Relaxed structures: Be3Ir on amorphous Al2O3

The learned potential PET-MAD made the oxide and the electrode by melting and quenching. DFT then relaxed the atoms toward forces of 0.1 eV/Å.

A periodic stack of oxide and electrode (Al58Be95Ir31O87), relaxed in r2SCAN:
271
Lattice="10.5 0 0 0 10.5 0 0 0 27.4206" pbc="T T T"
O 0.011 6.92 0.134
O 6.24 9.869 0.203
O 7.17 3.686 0.282
Al 6.196 8.15 0.304
Al 5.465 3.639 0.427
O 0.668 1.229 0.641
O 7.897 7.733 0.808
Al 0.878 3.009 0.871
Al 2.695 4.984 0.852
Al 6.07 0.86 0.986
O 4.601 7.794 0.991
O 0.774 9.135 1.205
Al 8.195 3.143 1.559
O 2.51 3.294 1.604
O 7.698 1.365 1.709
O 9.945 3.473 1.818
O 1.949 6.176 1.938
Al 0.572 7.368 1.908
Al 1.038 0.166 2.068
O 5.109 3.648 2.219
O 4.96 1.043 2.372
O 6.378 6.498 2.533
Al 3.704 2.441 2.624
O 9.577 6.446 2.636
Al 4.777 7.302 2.644
Al 7.992 7.307 2.649
O 2.555 0.634 2.771
O 7.856 4.222 2.922
Al 8.405 0.279 2.952
Al 6.176 4.791 3.09
O 10.187 0.362 3.16
O 7.861 9.079 3.17
Al 4.042 10.358 3.298
Al 9.665 4.727 3.393
O 3.976 6.037 3.539
O 1.149 7.74 3.724
O 4.634 8.733 3.683
Al 2.131 6.142 3.79
O 0.976 4.658 3.891
O 3.214 2.834 4.36
O 8.206 0.997 4.533
O 7.875 7.032 4.746
O 5.984 4.976 4.802
O 4.418 0.334 4.93
Al 10.135 0.579 5
Al 1.534 3.346 4.988
Al 7.897 8.766 5.005
O 9.065 4.527 5.195
Al 0.59 8.526 5.242
O 0.143 2.269 5.322
O 9.498 9.344 5.341
Al 7.555 5.447 5.537
Al 4.482 5.856 5.466
O 2.694 6.191 5.51
Al 4.948 9.073 5.536
Al 4.143 1.907 5.613
O 1.222 10.192 5.586
O 6.647 9.774 5.817
Al 7.13 1.099 5.946
O 5.349 7.336 6.139
O 5.761 2.282 6.213
O 1.366 4.148 6.537
O 0.562 7.332 6.522
O 3.495 9.085 6.543
Al 9.585 3.334 6.551
O 2.918 1.668 6.807
O 8.382 1.958 6.857
O 4.355 4.752 6.906
Al 1.659 5.912 6.912
Al 2.376 10.445 6.961
O 7.112 4.749 7.119
Al 5.669 3.672 7.521
Be 5.586 7.245 7.724
Be 0.294 7.598 8.008
Be 3.604 8.592 8.001
Be 1.173 3.76 8.058
Be 7.984 5.071 8.341
Be 2.906 1.945 8.386
Be 8.411 2.069 8.397
Be 3.792 5.108 8.402
Be 0.711 10.004 8.855
Be 7.665 9.297 9.073
Be 4.888 0.933 9.167
Ir 9.77 3.966 9.15
Ir 1.558 5.917 9.36
Be 9.622 6.224 9.401
Ir 7.188 7.087 9.435
Ir 2.886 10.136 9.445
Ir 0.844 1.677 9.572
Ir 4.262 7.231 9.641
Be 9.307 0.25 9.655
Ir 4.685 3.186 9.75
Ir 9.773 8.476 9.724
Be 1.893 8.161 9.81
Be 5.35 9.355 9.887
Ir 7.021 0.811 9.979
Be 5.666 5.367 10.038
Be 2.065 3.609 10.1
Be 3.089 1.699 10.42
Be 8.767 2.35 10.354
Be 8.294 5.018 10.518
Be 3.559 5.056 10.544
Be 6.642 3.35 10.907
Be 0.757 9.948 11.023
Be 0.498 5.057 11.22
Be 0.382 7.285 11.212
Be 8.446 7.299 11.282
Be 5.964 7.592 11.299
Be 5.154 1.487 11.396
Be 10.482 3.025 11.406
Be 2.501 6.727 11.364
Be 8.056 9.657 11.368
Be 3.881 8.534 11.597
Be 1.411 1.517 11.708
Ir 9.634 0.914 11.909
Ir 3.135 0.219 12.134
Be 4.479 6.209 12.103
Be 7.302 1.404 12.218
Ir 6.922 5.479 12.174
Ir 5.849 9.882 12.215
Be 8.571 3.625 12.33
Be 4.912 4.096 12.29
Be 3.356 2.533 12.517
Be 1.795 8.563 12.456
Ir 2.673 4.786 12.704
Be 9.274 5.971 12.692
Be 7.36 8.352 12.947
Ir 9.758 8.424 12.891
Be 0.9 6.561 13.231
Be 1.161 10.429 13.271
Be 6.638 3.27 13.421
Ir 0.068 4.27 13.42
Be 2.982 7.11 13.492
Be 4.835 0.954 13.579
Be 0.313 2.037 13.562
Be 7.739 10.336 13.596
Ir 5.331 7.503 13.699
Be 3.666 9.345 13.868
Be 9.741 0.017 14.011
Be 7.586 6.646 14.108
Be 2.799 1.14 14.271
Ir 8.562 2.13 14.263
Be 8.469 4.625 14.338
Be 6.056 5.167 14.287
Ir 4.49 3.186 14.59
Be 2.045 3.466 14.631
Be 3.93 5.482 14.551
Be 5.784 9.566 14.67
Be 9.815 6.866 14.825
Ir 1.449 8.566 14.811
Be 6.438 1.656 15.038
Ir 1.718 5.699 15.336
Ir 7.886 8.594 15.324
Be 10.261 3.261 15.398
Be 3.62 7.827 15.415
Ir 0.689 0.857 15.533
Be 8.357 0.328 15.675
Be 9.973 9.17 15.662
Be 7.232 3.542 15.794
Be 5.917 7.095 15.777
Ir 4.633 0.618 15.907
Be 2.648 10.031 15.978
Be 2.77 2.009 16.187
Be 5.405 4.838 16.253
Ir 7.764 5.774 16.299
Be 3.201 4.153 16.587
Be 10.223 5.452 16.639
Be 0.822 7.339 16.592
Be 6.585 10.063 16.725
Be 5.166 2.741 16.876
Be 3.85 6.388 16.95
Be 9.641 1.648 16.966
Be 9.198 7.563 17.088
Ir 7.377 1.691 17.275
Ir 0.92 3.336 17.297
Ir 4.864 8.588 17.318
Be 0.832 9.454 17.313
Be 8.867 3.808 17.417
Be 7.148 8.022 17.432
Be 2.583 8.222 17.443
Be 8.556 9.727 17.59
Be 1.879 5.644 17.681
Be 1.542 1.078 17.755
Be 5.978 6.308 17.778
Be 6.795 4.229 17.898
Be 5.33 0.767 18.066
Be 3.342 10.309 18.066
Ir 3.503 2.101 18.279
Ir 4.492 4.75 18.369
Be 8.686 5.844 18.363
Ir 0.161 7.059 18.73
Be 0.109 4.861 18.755
Be 9.995 2.655 18.914
Be 4.442 7.058 18.945
Be 6.391 9.36 18.929
Be 5.699 2.696 19.07
Be 2.39 3.965 19.083
Be 8.722 8.185 19.343
Al 7.932 3.626 19.958
O 9.411 2.555 20.335
O 4.206 7.346 20.451
O 6.061 9.683 20.463
O 6.451 2.44 20.56
O 1.989 4.538 20.557
Al 2.84 6.141 20.562
Al 9.353 6.329 20.919
O 1.479 7.294 20.892
O 8.668 8.05 21.001
Al 6.775 0.705 21.102
O 3.165 9.806 21.248
O 1.387 1.877 21.285
O 8.137 4.991 21.254
Al 4.692 8.82 21.26
O 0.249 10.07 21.343
Al 1.603 8.942 21.407
Al 10.157 1.406 21.505
O 8.436 0.457 21.618
O 3.749 2.391 21.763
Al 2.237 3.355 21.767
Al 2.783 0.907 21.863
Al 9.211 9.417 21.968
Al 5.422 2.857 22.171
O 5.426 4.677 22.198
O 5.763 0.85 22.543
O 3.006 6.024 22.467
O 10.158 6.279 22.565
Al 7.195 4.765 22.775
O 7.184 2.957 22.919
O 4.903 8.188 22.933
Al 1.409 6.694 22.951
Al 4.721 6.093 23.106
O 1.495 8.443 23.143
O 10.158 2.069 23.248
O 2.072 0.506 23.472
O 2.058 3.461 23.546
O 6.61 6.227 23.647
O 9.56 9.503 23.738
Al 8.617 2.618 23.865
O 5.01 2.829 24.129
O 8.714 4.399 24.145
Al 6.032 1.409 24.195
Al 9.673 5.838 24.223
Al 0.898 9.733 24.235
Al 1.338 1.917 24.33
Al 5.15 9.115 24.451
Al 3.537 3.639 24.598
O 4.128 5.363 24.748
O 0.854 6.022 24.721
O 7.769 1.21 24.761
O 6.962 8.927 24.761
O 4.921 0.278 25.033
Al 7.115 7.145 25.006
Al 8.424 10.035 25.023
O 0.45 0.746 25.367
O 8.811 6.935 25.403
O 4.158 8.143 25.523
O 2.787 2.326 25.612
O 1.255 8.898 25.809
Al 4.358 6.362 26.245
Al 3.853 1.052 26.292
O 6.116 6.86 26.412
Al 1.082 6.067 26.457
O 9.274 9.555 26.534
Al 2.831 8.602 26.596
O 2.654 6.75 26.867
Al 0.55 10.261 26.878
Al 9.15 7.829 26.992
O 2.957 10.288 27.085
O 1.28 4.445 27.202
O 5.068 1.958 27.316
O 4.282 4.885 27.404

A periodic stack of oxide and electrode (Al58Be95Ir31O87), relaxed in r2SCAN:
271
Lattice="10.5 0 0 0 10.5 0 0 0 27.7584" pbc="T T T"
O 4.556 3.101 0.141
Al 3.732 1.52 0.18
O 5.648 7.756 0.47
Al 9.798 9.988 0.5
O 4.949 0.121 0.554
Al 9.314 5.756 0.61
O 1.192 9.951 0.591
Al 6.126 3.495 0.796
O 8.772 3.998 0.785
Al 2.243 5.958 0.812
Al 4.183 8.898 0.804
O 9.833 1.187 0.935
Al 6.664 0.276 0.961
O 7.072 2.016 0.989
O 0.495 5.617 1.144
Al 1.226 1.18 1.379
O 8.172 6.84 1.37
O 2.869 7.497 1.414
Al 8.867 2.442 1.745
Al 6.445 6.666 1.703
O 5.692 5.023 1.786
O 9.695 8.919 1.885
O 3.056 1.575 1.979
O 2.591 4.895 2.277
O 0.445 2.771 2.439
O 6.948 9.807 2.473
Al 0.821 4.513 2.601
O 4.191 9.194 2.615
Al 8.195 8.403 2.731
Al 4.238 5.06 2.921
O 0.889 0.299 3.116
Al 3.184 7.84 3.137
O 8.134 2.405 3.299
O 6.806 7.359 3.331
Al 0.276 9.157 3.298
Al 3.738 2.119 3.506
Al 5.523 9.866 3.606
O 4.368 6.626 3.691
O 5.237 1.132 3.778
O 10.331 4.928 3.914
Al 0.716 1.822 3.986
O 4.571 3.702 3.962
O 1.629 8.124 4.002
O 9.288 8.603 4.19
Al 6.922 1.733 4.312
O 2.274 2.578 4.492
Al 5.906 7.151 4.889
O 5.157 8.841 5.024
O 7.457 0.277 5.091
O 10.218 1.487 5.329
O 2.247 5.716 5.394
O 6.573 2.834 5.646
Al 10.002 5.017 5.61
Al 1.439 7.222 5.647
Al 2.276 4.016 5.718
Al 5.266 4.014 5.683
O 5.917 5.631 5.818
O 10.228 6.764 5.944
Al 9.043 8.072 5.866
Al 8.885 0.53 5.992
O 7.355 7.64 6.096
O 0.625 3.772 6.331
O 8.491 4.721 6.484
Be 4.794 8.973 6.484
O 3.788 3.609 6.553
O 9.541 9.548 6.7
Al 7.7 3.194 6.993
O 1.546 8.434 6.951
Al 0.123 2.232 7.1
O 8.805 1.861 7.253
O 1.117 0.789 7.395
Al 7.141 5.753 7.41
Be 6.84 8.139 7.546
O 6.505 4.076 7.909
Al 0.455 9.654 7.869
Be 3.759 3.27 8.049
Be 2.591 8.159 8.061
Ir 4.765 8.227 8.455
Be 4.295 10.367 8.5
Be 1.802 1.05 8.787
Be 9.408 5.982 9.161
Be 1.913 3.265 9.428
Be 6.053 3.661 9.374
Be 3.437 6.484 9.38
Be 6.401 9.301 9.44
Ir 7.69 7.31 9.457
Ir 3.807 1.662 9.635
Be 1.27 5.35 9.598
Be 9.208 1.519 9.779
Be 5.573 6.222 9.884
Be 10.132 8.162 9.87
Ir 3.87 4.453 10.006
Be 8.542 9.594 10.046
Be 10.028 3.86 10.091
Be 6.693 1.068 10.309
Ir 2.107 7.976 10.345
Be 2.708 10.21 10.345
Ir 0.221 10.385 10.268
Be 4.852 10.357 10.653
Be 4.704 8.111 10.786
Be 1.751 1.719 10.91
Ir 7.835 2.92 10.939
Be 8.053 5.313 10.855
Be 5.322 2.621 11.174
Ir 10.286 6.356 11.235
Be 6.046 4.629 11.334
Be 2.276 5.873 11.311
Be 8.547 0.616 11.614
Ir 1.296 3.891 11.627
Ir 6.771 9.562 11.598
Be 10.246 2.043 11.673
Be 4.283 5.997 11.724
Be 8.555 7.962 11.801
Be 0.495 8.662 11.797
Be 3.742 1.16 11.976
Be 3.639 3.728 12.012
Ir 6.325 6.835 12.09
Be 1.681 0.053 12.242
Be 9.463 4.065 12.269
Be 6.703 1.58 12.518
Ir 3.727 9.279 12.45
Be 1.834 7.183 12.881
Be 2.308 2.393 13.031
Be 8.607 6.075 12.958
Be 7.344 3.659 13.082
Be 0.45 5.364 13.274
Be 5.233 4.925 13.411
Be 10.156 7.604 13.409
Be 5.183 0.293 13.527
Be 9.692 9.916 13.535
Ir 4.784 2.67 13.642
Be 5.748 8.738 13.56
Be 7.564 10.473 13.564
Ir 8.873 1.821 13.653
Be 0.374 3.151 13.712
Ir 2.901 5.149 13.682
Be 4.634 6.908 13.698
Be 2.944 0.539 13.947
Ir 1.397 9.155 13.994
Ir 7.92 8.318 14.081
Be 0.716 0.928 14.214
Be 6.843 6.099 14.155
Be 6.619 1.629 14.725
Ir 8.935 4.54 14.813
Be 2.923 7.248 14.8
Be 6.639 4.027 15.11
Be 9.031 6.769 15.126
Ir 0.79 6.527 15.205
Ir 4.103 9.289 15.213
Ir 2.233 2.593 15.255
Be 9.961 8.588 15.334
Be 8.653 0.136 15.519
Be 4.345 1.43 15.479
Be 10.224 2.208 15.544
Be 5.906 7.66 15.527
Be 6.407 9.852 15.463
Ir 4.951 5.562 15.634
Be 0.688 4.251 15.787
Be 8.158 2.508 15.976
Be 2.592 0.312 16.109
Be 2.621 5.352 16.063
Be 7.294 6.038 16.145
Be 1.816 8.455 16.135
Ir 0.43 10.351 16.426
Be 7.779 8.386 16.628
Ir 5.948 2.609 16.74
Be 3.905 3.674 16.688
Be 9.574 5.591 16.744
Be 4.023 7.44 16.79
Be 4.947 0.361 17.141
Be 1.027 1.987 17.143
Be 7.733 4.272 17.239
Be 5.506 8.966 17.248
Be 9.491 1.197 17.538
Ir 10.319 7.667 17.525
Ir 7.338 0.176 17.601
Be 2.013 3.754 17.583
Ir 9.884 3.51 17.685
Be 0.897 5.559 17.664
Be 5.597 4.548 17.824
Ir 3.261 1.768 17.893
Be 3.757 5.601 17.92
Ir 6.079 6.76 17.863
Be 2.182 7.212 17.911
Ir 2.962 9.314 17.918
Be 9.213 9.556 17.88
Be 7.845 2.376 18.127
Be 8.354 6.726 18.186
Be 1.517 0.385 18.286
Be 5.702 1.688 18.758
Be 4.513 8.004 18.916
Be 6.762 8.741 18.887
Be 3.776 3.575 19.075
Be 1.077 8.779 19.083
Be 0.754 2.595 19.225
Ir 5.203 10.248 19.529
O 8.511 6.039 19.72
Be 6.95 6.157 19.734
Be 3.084 0.581 19.81
Al 9.591 4.601 19.828
Be 7.391 0.411 19.934
Al 9.891 7.301 20.035
O 0.58 8.602 20.549
O 3.615 3.774 20.634
O 0.311 5.748 20.69
O 0.639 2.491 20.789
O 8.62 0.673 21.137
O 6.446 5.932 21.214
O 8.627 8.02 21.247
O 2.697 0.932 21.303
O 8.647 3.812 21.315
Al 4.777 4.934 21.361
Al 9.518 2.214 21.519
Al 2.465 2.672 21.625
Al 1.662 5.655 21.844
Al 4.068 10.339 21.766
O 3.525 6.062 21.964
Al 8.912 9.623 21.983
Al 1.264 8.735 22.113
O 2.989 8.908 22.092
Al 7.419 4.74 22.231
Al 7.208 7.46 22.297
O 5.835 3.991 22.556
O 1.648 4.07 22.641
O 1.324 7.096 22.871
Al 3.774 7.569 22.933
O 5.548 7.812 22.935
O 10.486 9.723 22.911
O 3.577 2.624 23.099
O 7.595 9.173 23.11
O 9.559 2.274 23.326
O 7.848 6.074 23.393
O 4.584 10.372 23.569
Al 5.21 2.797 23.787
Al 5.996 9.361 23.751
O 6.655 1.934 24.225
Al 2.744 3.855 24.176
Al 10.363 3.471 24.436
O 10.204 5.219 24.447
Al 8.309 1.682 24.525
Al 0.919 6.568 24.588
O 9.998 7.755 24.593
O 3.449 8.08 24.614
O 2.45 5.559 24.678
Al 10.321 9.541 24.706
Al 8.81 6.464 24.949
O 8.793 0.033 25.015
O 1.427 2.801 24.976
O 4.358 3.72 25.096
Al 3.971 9.756 25.355
O 1.35 10.227 25.413
O 8.998 2.947 25.63
O 5.745 9.222 25.558
O 7.66 7.66 25.842
Al 1.962 1.378 25.901
O 5.024 6.293 25.917
Al 3.221 6.717 25.853
O 3.658 0.908 26.046
Al 8.255 9.286 26.213
O 1.496 7.283 26.263
Al 5.986 7.634 26.411
Al 4.713 4.546 26.598
O 8.965 5.624 26.618
O 9.998 9.113 26.698
Al 8.268 4.015 26.797
Al 1.483 8.991 26.879
O 6.547 4.266 26.997
O 3.358 8.907 26.964
O 3.227 5.437 27.257
O 1.92 1.847 27.588
O 7.893 10.004 27.74
